Relaxed structures from a DFT study of the reaction Si-O + HF → Si-F + H-O of one molecule with one Si-O bond in organosilicate glass (SiCOH) with two methyl groups to three Si (modelled as Si27C18O45H54)

They can include metastable forms, forms that only their symmetry keeps from distorting, and reference structures, such as a clean host or a free molecule. Many lattices were held, and may come from another functional. Learned potentials proposed many of the starting structures, and made any amorphous part.

A cell of the film with the gas or its products, at a minimum along the reaction's path (18 C, 1 F, 55 H, 45 O and 27 Si atoms), relaxed in r2SCAN+rVV10:
146
Lattice="12.0142 -0.9735 0.2358 -0.9962 12.2226 0.3549 0.2379 0.334 12.0871" pbc="T T T"
H 2.27 1.192 0.18
O 0.456 5.991 0.249
O 2.412 4.177 0.273
Si 8.44 6.068 0.425
H 1.188 9.027 0.519
Si 1.996 5.682 0.666
O 4.205 8.754 1.063
Si 11.13 5.281 1.385
H 9.918 9.75 1.39
H 11.179 7.724 1.79
H 9.478 11.409 1.819
O 8.091 6.037 2.011
C 9.878 10.473 2.211
O 2.128 5.875 2.265
O 10.893 4.008 2.366
C 11.294 6.818 2.396
O 5.856 7.334 2.537
H 10.904 10.666 2.538
H 11.693 1.047 2.62
H 0.259 7.823 2.649
Si 4.754 8.52 2.55
H 9.961 1.203 2.925
H 3.516 3.172 3.032
Si 7.357 7.019 3.044
H 1.527 9.868 3.016
O 5.404 9.898 3.09
H 10.536 6.838 3.185
O 8.178 8.396 3.175
C 10.952 1.381 3.355
H 4.501 4.569 3.497
H 7.5 3.572 3.622
O 3.567 8.112 3.563
Si 8.86 9.81 3.595
H 0.667 11.313 3.57
Si 11.201 3.165 3.723
Si 2.159 5.12 3.711
C 3.607 3.987 3.757
C 1.475 10.616 3.813
H 2.415 11.178 3.807
O 0.728 4.403 3.945
H 5.832 0.3 3.971
H 7.832 1.865 3.972
O 7.653 10.833 4.026
H 11.053 0.762 4.252
C 7.564 2.827 4.423
O 7.292 6.218 4.441
Si 6.126 10.44 4.449
H 1.599 2.393 4.546
H 1.325 0.661 4.764
H 3.764 3.561 4.751
H 6.569 2.726 4.867
O 10.231 3.678 4.924
O 2.318 6.249 4.88
O 9.781 9.55 4.907
Si 3.188 7.593 5.05
C 5.154 11.845 5.124
C 1.744 1.558 5.228
H 2.817 1.386 5.363
O -0.232 8.996 5.448
Si 1.173 9.818 5.446
H 6.708 0.2 5.51
O 6.224 9.226 5.544
H 4.254 11.45 5.613
Si 8.816 3.36 5.667
O 9.386 7.061 5.793
O 2.347 8.748 5.799
Si 8.002 6.245 5.899
O 4.507 7.291 5.936
Si 10.239 8.417 5.965
O 8.297 4.74 6.388
H 7.979 11.321 6.373
Si 5.76 8.085 6.592
O 1.121 10.929 6.615
H 5.405 4.666 6.682
O 11.288 0.859 6.765
Si 0.875 1.83 6.821
O 9.024 2.23 6.815
O 6.965 7.025 6.874
H 3.686 4.807 7.065
Si 9.8 0.918 7.417
H 4.539 3.295 7.394
C 4.634 4.39 7.407
H 1.101 6.325 7.443
O 10.056 9.027 7.443
C 7.906 11.582 7.431
O 1.285 3.247 7.511
H 6.852 11.619 7.722
O 1.248 0.616 7.853
H 4.241 -0.089 7.966
O 5.36 8.729 8.022
H 8.381 10.772 7.993
Si 0.952 11.368 8.178
H 6.857 1.425 8.283
C 1.5 5.974 8.401
H 2.586 6.083 8.367
H 11.044 6.331 8.412
Si 0.951 4.254 8.75
H 3.134 10.438 8.806
O -0.011 10.299 8.948
C 2.644 11.414 8.892
O 9.93 1.087 9.033
Si 10.522 8.666 8.971
Si 5.162 4.892 9.102
H 9.478 6.469 9.209
H 1.127 6.635 9.192
C 10.51 6.845 9.217
O 11.363 3.291 9.275
O 6.659 4.299 9.315
O 5.171 6.49 9.348
C 6.662 1.459 9.36
H 5.577 1.418 9.509
Si 5.545 8.046 9.497
H 7.098 0.568 9.819
H 2.673 11.71 9.941
Si 10.26 2.352 10.011
O 7.066 8.272 9.973
O 9.468 9.405 9.964
Si 7.293 3.03 10.071
O 8.887 3.21 10.15
O 1.655 3.637 10.082
O 4.219 4.218 10.237
H 10.958 6.538 10.166
O 4.528 8.774 10.524
H 3.354 1.208 10.747
H 1.494 9.494 10.845
Si 8.194 9.002 10.892
Si 2.959 3.6 11.041
H 7.541 11.335 10.957
H 11.634 1.034 11.557
C 3.303 1.886 11.605
F 6.78 3.061 11.614
C 10.807 1.744 11.657
O 7.512 5.668 11.683
C 7.516 10.515 11.684
Si 3.59 8.618 11.842
C 2.068 9.641 11.764
H 2.292 10.707 11.869
H 7.173 4.815 11.987
O 3.216 7.044 11.993
O 8.733 7.933 12.001
H 6.484 10.368 12.016
H 4.254 1.832 12.145
H 9.974 1.241 12.161
H 11.137 2.572 12.293
O 10.14 5.708 12.403
H 8.112 10.823 12.546

A cell of the film after the reaction (18 C, 1 F, 55 H, 45 O and 27 Si atoms), relaxed in r2SCAN+rVV10:
146
Lattice="12.0142 -0.9735 0.2358 -0.9962 12.2226 0.3549 0.2379 0.334 12.0871" pbc="T T T"
H 2.179 1.172 0.183
O 2.434 4.195 0.335
O 0.511 6.05 0.28
Si 8.481 6.072 0.421
H 1.202 9.025 0.582
Si 2.04 5.713 0.707
O 4.205 8.796 1.097
Si 11.176 5.306 1.411
H 9.889 9.74 1.356
H 9.415 11.392 1.78
H 11.19 7.739 1.887
O 8.087 6.036 1.993
C 9.852 10.471 2.17
O 2.171 5.918 2.305
O 10.95 4.005 2.359
C 11.307 6.817 2.465
O 5.856 7.337 2.533
H 10.879 10.696 2.47
H 11.767 1.046 2.649
Si 4.769 8.536 2.575
H 0.263 7.82 2.738
H 10.032 1.192 2.939
H 3.558 3.207 3.049
Si 7.357 7.013 3.031
H 1.532 9.892 3.039
O 5.441 9.902 3.115
H 10.536 6.802 3.242
O 8.179 8.39 3.177
C 11.018 1.382 3.375
H 4.542 4.603 3.507
H 7.543 3.551 3.587
O 3.593 8.136 3.604
Si 8.877 9.8 3.579
H 0.648 11.317 3.608
Si 11.25 3.172 3.725
Si 2.2 5.146 3.741
C 3.653 4.019 3.776
C 1.47 10.633 3.841
H 2.4 11.212 3.836
H 5.875 0.306 3.971
H 7.88 1.852 3.96
O 0.77 4.422 3.962
O 7.689 10.828 4.052
H 11.116 0.774 4.28
C 7.608 2.818 4.398
O 7.291 6.215 4.433
Si 6.16 10.446 4.473
H 1.661 2.463 4.667
H 1.435 0.718 4.828
H 6.61 2.719 4.838
H 3.821 3.589 4.766
O 10.267 3.695 4.913
O 2.347 6.268 4.919
O 9.837 9.528 4.861
Si 3.213 7.614 5.089
C 5.181 11.854 5.132
C 1.81 1.613 5.33
H 6.722 0.21 5.526
H 2.884 1.471 5.494
O -0.206 8.971 5.465
Si 1.183 9.822 5.47
Si 8.851 3.359 5.646
O 6.251 9.236 5.576
H 4.273 11.46 5.605
O 9.401 7.05 5.763
O 2.373 8.772 5.834
Si 8.016 6.239 5.883
Si 10.261 8.402 5.939
O 4.529 7.308 5.978
O 8.311 4.733 6.374
H 8.026 11.297 6.38
Si 5.795 8.092 6.62
O 1.099 10.932 6.639
O 11.313 0.834 6.808
O 9.065 2.229 6.792
H 5.506 4.664 6.755
Si 0.891 1.827 6.903
O 6.996 7.021 6.881
H 3.773 4.82 7.064
Si 9.809 0.913 7.423
H 4.593 3.297 7.419
C 4.703 4.388 7.443
O 10.05 9.023 7.41
C 7.912 11.581 7.428
H 1.044 6.313 7.486
O 1.259 3.235 7.632
H 6.848 11.637 7.674
O 1.261 0.599 7.92
H 6.81 1.736 7.996
H 8.356 10.779 8.027
O 5.41 8.733 8.058
Si 0.941 11.342 8.211
H 3.264 11.994 8.3
C 1.454 5.971 8.443
H 2.543 6.041 8.375
H 11.032 6.317 8.386
Si 0.876 4.269 8.833
Si 10.492 8.651 8.941
H 3.078 10.342 8.887
C 2.636 11.343 8.92
O 9.897 1.084 9.041
O -0.044 10.272 8.956
C 6.574 1.586 9.053
H 9.437 6.458 9.112
H 5.486 1.525 9.164
Si 5.104 4.904 9.165
H 1.127 6.661 9.228
C 10.469 6.828 9.172
O 11.28 3.311 9.312
H 6.991 0.626 9.368
O 5.081 6.506 9.39
O 6.612 4.397 9.545
Si 5.525 8.047 9.535
O 9.416 9.381 9.916
H 2.693 11.702 9.948
Si 10.183 2.348 10.033
O 7.05 8.161 10.046
Si 7.198 2.975 10.085
H 10.877 6.51 10.136
O 8.79 3.176 10.154
O 1.528 3.691 10.209
O 4.098 4.199 10.211
O 4.533 8.82 10.553
H 3.255 1.228 10.739
H 7.453 5.507 10.799
H 7.147 11.168 10.816
Si 8.183 8.978 10.896
H 1.463 9.435 10.903
Si 2.879 3.605 11.095
H 11.523 1.027 11.612
C 3.214 1.878 11.618
F 6.656 2.699 11.564
C 7.487 10.51 11.624
C 10.709 1.754 11.69
O 7.582 5.57 11.756
C 2.054 9.627 11.802
Si 3.6 8.641 11.876
H 2.255 10.7 11.866
O 3.275 7.056 12.025
O 8.775 7.955 12.02
H 4.167 1.803 12.149
H 9.859 1.281 12.195
H 8.252 11.057 12.181
H 11.048 2.587 12.315
H 6.64 10.315 12.288
O 10.201 5.753 12.418

A cell of the film after the gas was taken out (18 C, 54 H, 45 O and 27 Si atoms), relaxed in r2SCAN+rVV10:
144
Lattice="12.0142 -0.9735 0.2358 -0.9962 12.2226 0.3549 0.2379 0.334 12.0871" pbc="T T T"
H 6.121 2.817 0.314
O 0.543 6.13 0.326
H 3.576 1.657 0.556
Si 2.031 5.541 0.565
H 7.798 2.513 0.797
O 4.124 8.79 0.933
Si 11.219 5.462 1.432
H 9.999 9.739 1.398
H 9.247 11.326 1.605
O 7.965 6.04 1.805
H -0.428 8.767 1.957
O 2.305 5.404 2.147
C 9.766 10.522 2.128
O 10.773 4.108 2.218
H 11.408 1.057 2.391
O 5.781 7.367 2.403
C -0.552 7.785 2.423
Si 4.64 8.512 2.426
H 10.707 10.932 2.506
H 9.684 1.379 2.565
Si 7.284 7.03 2.872
H 1.585 9.808 2.933
O 8.129 8.391 3.022
O 5.22 9.893 3.037
C 10.649 1.442 3.079
H 0.321 7.591 3.056
H 10.593 6.859 3.324
H 3.369 2.785 3.359
H 7.36 3.704 3.367
O 3.432 7.999 3.367
H 0.682 11.251 3.425
Si 11.022 3.183 3.538
Si 8.75 9.817 3.491
H 7.639 1.981 3.692
Si 2.071 4.866 3.663
C 1.488 10.57 3.711
H 2.422 11.143 3.729
O 0.554 4.314 3.789
H 5.759 0.338 3.875
O 7.514 10.793 3.936
H 10.611 0.786 3.954
H 4.345 4.136 3.956
H 1.078 2.041 4.092
C 3.376 3.632 4.051
C 7.386 2.941 4.153
O 7.253 6.228 4.268
Si 5.981 10.44 4.372
H 0.612 0.385 4.511
H 6.38 2.853 4.575
C 6.075 -0.329 4.683
O 2.222 6.12 4.697
H 2.26 0.942 4.833
C 1.211 1.248 4.825
O 10.069 3.682 4.755
O 9.674 9.563 4.804
Si 3.083 7.468 4.859
H 3.288 3.256 5.073
Si 1.16 9.784 5.347
H 6.682 0.249 5.384
Si 8.623 3.384 5.447
O -0.305 9.079 5.39
O 6.047 9.236 5.478
O 2.245 8.605 5.634
H 4.181 11.556 5.57
Si 7.932 6.263 5.738
O 9.325 7.073 5.678
O 4.43 7.184 5.717
Si 10.152 8.447 5.87
O 8.182 4.754 6.229
Si 5.621 8.016 6.446
Si 0.626 1.729 6.498
O 8.724 2.201 6.543
O 1.27 10.869 6.541
H 7.784 11.276 6.512
O 11.038 0.985 6.679
H 4.976 4.884 6.74
O 6.882 7.026 6.705
O 1.341 3.089 7.052
H 5.719 3.345 7.199
Si 9.553 1.046 7.338
H 1.201 6.211 7.282
O 9.944 9.047 7.35
O 0.958 0.516 7.538
H 3.993 3.616 7.484
C 4.977 4.094 7.497
C 7.729 11.638 7.543
H 2.855 5.783 7.721
O 5.172 8.541 7.906
H 6.678 11.666 7.851
H 3.987 0.289 8.04
Si 0.867 11.394 8.034
C 1.816 5.742 8.057
H 8.251 10.902 8.162
H 11.11 6.363 8.263
Si 1.218 4.034 8.382
Si 10.484 8.659 8.848
O -0.037 10.266 8.787
O 9.656 1.443 8.912
C 2.42 11.752 8.942
H 1.726 6.347 8.969
H 9.509 6.414 9.001
H 3.049 10.862 9.045
O 11.676 3.145 9.064
C 10.521 6.834 9.058
Si 5.431 4.709 9.18
O 5.354 6.326 9.319
Si 5.548 7.919 9.37
O 6.931 4.176 9.498
O 2.061 3.294 9.57
O 7.071 8.309 9.734
Si 10.433 2.499 9.879
O 9.476 9.397 9.889
H 2.206 12.15 9.936
H 10.953 6.527 10.016
O 9.42 3.709 10.246
O 4.459 4.103 10.336
O 4.55 8.605 10.44
H 1.475 9.104 10.598
H 7.173 11.339 10.557
Si 8.113 9.086 10.716
Si 3.063 3.453 10.836
Si 7.934 4.08 10.765
H 4.058 1.212 11.078
H 11.633 0.781 11.164
C 11.004 1.645 11.407
O 7.982 5.578 11.395
C 7.394 10.642 11.373
C 2.013 9.397 11.504
H 2.202 10.473 11.455
H 7.283 1.857 11.618
C 3.367 1.832 11.655
Si 3.585 8.48 11.735
H 2.435 1.273 11.796
O 2.383 4.44 11.939
O 8.512 8.092 11.947
H 6.467 10.447 11.922
H 10.147 1.292 11.99
H 11.583 2.33 12.037
C 7.35 2.871 12.03
O 3.343 6.895 12.014
H 8.098 11.136 12.048
O 10.338 6.205 12.416
Si 8.764 6.561 12.383
H 1.355 9.215 12.359
